Relaxed structures from a DFT study of SiF2 adsorbed on hydroxylated monoclinic HfO2(-111), with 2.3 terminal OH and 2.3 bridging OH per nm²

They can include metastable forms and reference structures, such as a clean host or a free molecule. Learned potentials proposed many of the starting structures, and made any amorphous part.

A slab (F2H12Hf36O78Si), relaxed in r2SCAN+rVV10 with the first 45 atoms held:
129
Lattice="11.8704 0 0 -4.9449 11.0328 0 0 0 28" pbc="T T F"
H 5.751 0.775 5.004
H 0.148 4.439 5
H 6.411 8.122 5.001
O 6.536 0.742 5.556
O 0.933 4.409 5.553
O 7.196 8.091 5.554
H 7.313 2.317 5.789
H 1.708 5.995 5.787
H -3.897 9.674 5.787
O 7.827 3.063 6.194
O 2.221 6.74 6.193
O -3.384 10.418 6.194
O 10.59 0.437 6.717
O 4.985 4.115 6.717
O -0.62 7.793 6.717
O 4.18 0.523 6.891
O -1.425 4.201 6.891
O 4.84 7.878 6.891
O 1.743 1.992 7.309
Hf 9.5 2.307 7.263
O 8.008 5.67 7.308
Hf 3.895 5.984 7.263
O 2.403 9.348 7.307
Hf -1.71 9.662 7.263
Hf 6.26 0.164 7.485
O 8.253 0.694 7.528
Hf 3.756 2.563 7.468
Hf 0.655 3.841 7.484
O 2.648 4.372 7.528
Hf -1.849 6.241 7.467
Hf 6.92 7.519 7.484
O -2.957 8.05 7.527
Hf 4.416 9.918 7.467
Hf 0.508 0.409 7.787
Hf 6.774 4.087 7.787
Hf 1.168 7.764 7.787
O 5.817 2.115 8.188
O 0.213 5.793 8.187
O 6.478 9.47 8.187
O -0.555 2.245 8.378
O 5.71 5.923 8.378
O 0.104 9.6 8.378
O 8.502 3.201 8.729
O 2.897 6.879 8.728
O -2.708 10.556 8.728
O 3.702 2.769 9.433
O -1.907 6.445 9.438
O 4.362 10.124 9.432
O 6.614 0.151 9.779
O 1.005 3.839 9.803
O 7.281 7.499 9.797
O 0.203 0.3 9.943
O 6.468 3.977 9.938
O 0.869 7.654 9.943
Hf 5.496 1.975 10.293
Hf -0.135 5.668 10.318
Hf 6.161 9.334 10.295
Hf 5.999 5.956 10.544
Hf 0.392 9.635 10.543
O 4.222 0.415 10.598
Hf -0.272 2.287 10.569
O -1.387 4.085 10.608
O 4.887 7.77 10.598
O 9.629 1.68 10.684
O 4.013 5.361 10.668
Hf 2.916 7.188 10.737
O -1.578 9.032 10.686
Hf -2.698 10.843 10.744
Hf 8.512 3.49 10.76
Hf 8.363 0.121 10.978
Hf 2.761 3.791 10.97
Hf -2.829 7.461 11.014
O 1.77 1.795 11.335
O 2.433 9.16 11.344
O 8.023 5.465 11.365
O 7.232 1.949 11.502
O 1.639 5.637 11.531
O -3.969 9.304 11.507
O 4.547 3.001 11.849
O 5.203 10.35 11.845
O -1.066 6.641 11.881
O -0.275 2.566 12.612
O 5.945 6.197 12.581
O 0.393 9.937 12.565
O 8.81 3.495 12.934
O 3.23 7.214 12.89
O -2.394 10.884 12.907
O 2.428 3.663 13.077
O -3.198 7.345 13.101
O 3.092 11.028 13.08
Hf 1.484 1.66 13.469
Hf 7.721 5.348 13.498
Hf 2.135 9.059 13.489
O 5.592 1.407 13.749
Hf 1.994 5.638 13.687
O 6.244 8.741 13.749
Hf 7.594 1.929 13.812
Hf 4.488 3.21 13.811
O 0.027 5.059 13.825
Hf -3.626 9.282 13.8
Hf 5.151 10.57 13.808
O 0.239 0.074 13.945
Hf -1.135 6.93 13.925
O 0.917 7.472 13.869
O 6.488 3.776 14.009
Hf 5.004 7.155 14.048
Hf -0.595 10.835 14.036
Hf -1.261 3.476 14.135
O 9.664 1.559 14.435
O -1.552 8.956 14.406
O 3.95 5.26 14.462
O 9.483 5.318 14.505
O 3.26 1.667 14.571
O 3.914 9.018 14.573
O 0.459 2.555 15.063
O 6.666 6.382 15.1
O 1.082 10.064 15.089
H 7.188 7.127 15.502
H 1.596 10.807 15.503
O 7.296 1.34 15.736
O 7.966 8.683 15.726
H 0.855 2.954 15.839
O 1.529 5.456 15.88
H 8.076 1.311 16.295
Si -0.117 5.897 16.339
H -3.117 8.631 16.276
F -0.783 4.344 16.388
H 2.211 5.517 16.558
F 0.161 6.083 17.916

A slab (F2H12Hf36O78Si), relaxed in r2SCAN+rVV10 with the first 45 atoms held:
129
Lattice="11.8704 0 0 -4.9449 11.0328 0 0 0 28" pbc="T T F"
H 5.751 0.775 5.004
H 0.148 4.439 5
H 6.411 8.122 5.001
O 6.536 0.742 5.556
O 0.933 4.409 5.553
O 7.196 8.091 5.554
H 7.313 2.317 5.789
H 1.708 5.995 5.787
H -3.897 9.674 5.787
O 7.827 3.063 6.194
O 2.221 6.74 6.193
O -3.384 10.418 6.194
O 10.59 0.437 6.717
O 4.985 4.115 6.717
O -0.62 7.793 6.717
O 4.18 0.523 6.891
O -1.425 4.201 6.891
O 4.84 7.878 6.891
O 1.743 1.992 7.309
Hf 9.5 2.307 7.263
O 8.008 5.67 7.308
Hf 3.895 5.984 7.263
O 2.403 9.348 7.307
Hf -1.71 9.662 7.263
Hf 6.26 0.164 7.485
O 8.253 0.694 7.528
Hf 3.756 2.563 7.468
Hf 0.655 3.841 7.484
O 2.648 4.372 7.528
Hf -1.849 6.241 7.467
Hf 6.92 7.519 7.484
O -2.957 8.05 7.527
Hf 4.416 9.918 7.467
Hf 0.508 0.409 7.787
Hf 6.774 4.087 7.787
Hf 1.168 7.764 7.787
O 5.817 2.115 8.188
O 0.213 5.793 8.187
O 6.478 9.47 8.187
O -0.555 2.245 8.378
O 5.71 5.923 8.378
O 0.104 9.6 8.378
O 8.502 3.201 8.729
O 2.897 6.879 8.728
O -2.708 10.556 8.728
O 3.679 2.724 9.441
O -1.862 6.506 9.426
O 4.362 10.119 9.43
O 6.599 0.155 9.79
O 1.01 3.809 9.802
O 7.273 7.528 9.784
O 0.201 0.305 9.935
O 6.443 3.932 9.893
O 0.882 7.67 9.947
Hf 5.487 1.975 10.282
Hf -0.12 5.656 10.288
Hf 6.15 9.309 10.286
Hf -0.305 2.283 10.54
O -1.386 4.108 10.619
Hf 6.033 5.899 10.598
O 4.88 7.765 10.644
Hf 0.379 9.632 10.596
O 4.231 0.406 10.707
O 9.594 1.705 10.674
O 4.02 5.341 10.701
Hf 2.925 7.156 10.73
O -1.576 9.061 10.677
Hf -2.697 10.835 10.742
Hf 8.441 3.566 10.776
Hf 8.374 0.136 10.929
Hf 2.753 3.789 10.976
Hf -2.857 7.494 10.983
O 8.202 5.604 11.287
O 2.455 9.173 11.326
O 1.773 1.747 11.407
O 1.632 5.64 11.515
O -3.989 9.336 11.517
O 7.204 1.92 11.554
O 4.544 2.966 11.848
O -1.01 6.706 11.848
O 5.194 10.37 11.845
O -0.311 2.518 12.583
O 5.969 6.345 12.589
O 0.356 9.764 12.689
O 8.819 3.483 12.879
O 2.393 3.672 13.049
O 3.102 7.239 12.966
O -3.109 7.414 13.147
O -2.376 10.759 13.089
O 3.074 11.018 13.076
Hf 7.573 5.304 13.394
Hf 2.23 9.109 13.402
Hf 1.455 1.695 13.509
Hf 7.593 1.975 13.682
O 5.634 1.371 13.825
Hf 4.527 3.258 13.784
O 0.013 5.046 13.754
Hf 2.041 5.541 13.812
Hf -1.213 6.675 13.787
O 6.224 8.816 13.794
Hf -3.743 9.293 13.829
Hf 5.14 10.622 13.791
O 0.193 0.142 13.971
Hf -1.284 3.433 14.052
Hf 4.982 7.202 14.083
O 6.535 3.694 14.214
Hf -0.627 10.98 14.175
O 4.08 5.232 14.302
O 9.568 1.593 14.474
O 3.264 1.794 14.48
O 9.48 5.225 14.52
O 1.012 7.428 14.453
O 3.93 9.091 14.577
O -1.178 8.5 14.857
O 0.407 2.693 15.097
O 6.633 6.4 15.097
O 1.118 9.861 15.16
H 0.938 3.43 15.51
Si 0.311 8.498 15.497
H 7.204 7.014 15.589
O 1.761 4.888 15.718
H 6.854 0.308 15.845
O 7.349 1.155 15.815
O -3.736 8.881 15.757
F -1.125 10.772 16.059
H 8.213 1.004 16.217
H 2.514 4.864 16.315
H -2.96 8.993 16.313
F 0.385 8.043 16.993
